Relaxed surfaces of BiInO2 (P63/mmc)

Miller indices refer to the conventional cell with roughly a = 3.4 Å, c = 14.0 Å. A slab's termination, or an adsorbate's site, needn't be the most stable one. Unless it was free, the lattice is the bulk crystal's, which may come from another functional.

A (10-10) slab (6 Bi, 6 In and 12 O atoms), relaxed in RPBE:
24
Lattice="3.4144 0 0 0 14.0863 0 0 0 22.3453" pbc="T T F"
Bi 0 10.565 7.199
O 0 8.173 7.363
O 0 12.957 7.363
In 1.707 7.239 8.283
In 1.707 13.89 8.283
O 0 1.067 9.142
Bi 0 3.522 9.096
O 0 5.976 9.142
O 1.707 8.184 10.285
Bi 1.707 10.565 10.253
O 1.707 12.945 10.285
In 0 0 11.173
In 0 7.043 11.173
O 1.707 1.141 12.06
Bi 1.707 3.522 12.092
O 1.707 5.902 12.06
O 0 8.11 13.203
Bi 0 10.565 13.249
O 0 13.019 13.203
In 1.707 0.196 14.062
In 1.707 6.847 14.062
O 0 1.13 14.982
O 0 5.913 14.982
Bi 0 3.522 15.146

A (10-10) slab with H added as an adsorbate (12 Bi, 1 H, 12 In and 24 O atoms), relaxed in RPBE with the first 26 atoms held:
49
Lattice="6.8289 0 0 0 14.0863 0 0 0 22.3453" pbc="T T F"
Bi 0 10.565 5.949
Bi 3.414 10.565 5.949
O 0 8.173 6.113
O 3.414 8.173 6.113
O 0 12.957 6.113
O 3.414 12.957 6.113
In 1.707 7.239 7.033
In 5.122 7.239 7.033
In 1.707 13.89 7.033
In 5.122 13.89 7.033
Bi 0 3.522 7.846
Bi 3.414 3.522 7.846
O 0 1.067 7.892
O 3.414 1.067 7.892
O 0 5.976 7.892
O 3.414 5.976 7.892
O 1.707 8.184 9.035
O 5.122 8.184 9.035
Bi 1.707 10.565 9.003
Bi 5.122 10.565 9.003
O 1.707 12.945 9.035
O 5.122 12.945 9.035
In 0 0 9.923
In 3.414 0 9.923
In 0 7.043 9.923
In 3.414 7.043 9.923
Bi 5.108 3.521 10.632
O 5.122 1.133 10.842
O 5.131 5.894 10.805
O 1.694 1.109 10.896
O 1.706 5.922 10.865
Bi 1.69 3.525 11.037
O 3.438 12.959 11.912
O 3.461 8.095 11.966
O 6.8 8.107 11.983
Bi 3.553 10.518 12.022
O 6.79 13.073 12.017
Bi 6.689 10.517 12.058
In 1.75 0.045 12.813
In 5.047 0.142 12.807
In 5.13 6.815 12.815
In 1.745 6.928 12.826
O 3.369 1.016 13.809
O 3.418 5.915 13.769
O 0.06 5.986 13.819
Bi 3.297 3.572 13.934
O 6.825 0.932 14.024
Bi 0.197 3.764 14.033
H 6.811 0.712 14.973

A (10-10) slab (12 Bi, 12 In and 24 O atoms), relaxed in RPBE with the first 26 atoms held:
48
Lattice="6.8289 0 0 0 14.0863 0 0 0 22.3453" pbc="T T F"
Bi 0 10.565 5.949
Bi 3.414 10.565 5.949
O 0 8.173 6.113
O 3.414 8.173 6.113
O 0 12.957 6.113
O 3.414 12.957 6.113
In 1.707 7.239 7.033
In 5.122 7.239 7.033
In 1.707 13.89 7.033
In 5.122 13.89 7.033
Bi 0 3.522 7.846
Bi 3.414 3.522 7.846
O 0 1.067 7.892
O 3.414 1.067 7.892
O 0 5.976 7.892
O 3.414 5.976 7.892
O 1.707 8.184 9.035
O 5.122 8.184 9.035
Bi 1.707 10.565 9.003
Bi 5.122 10.565 9.003
O 1.707 12.945 9.035
O 5.122 12.945 9.035
In 0 0 9.923
In 3.414 0 9.923
In 0 7.043 9.923
In 3.414 7.043 9.923
Bi 5.12 3.521 10.671
O 1.708 1.13 10.83
O 5.121 1.152 10.786
O 1.706 5.914 10.831
O 5.122 5.892 10.787
Bi 1.706 3.522 10.975
O 3.449 8.109 11.958
O 6.797 8.107 11.96
Bi 3.548 10.569 12.016
Bi 6.696 10.57 12.018
O 3.449 13.024 11.961
O 6.797 13.021 11.959
In 1.707 0.158 12.817
In 5.121 0.252 12.812
In 5.123 6.797 12.811
In 1.71 6.891 12.816
O 0.025 1.138 13.733
O 3.387 1.134 13.742
O 0.028 5.911 13.739
O 3.39 5.911 13.739
Bi 0.147 3.529 13.943
Bi 3.27 3.524 13.943
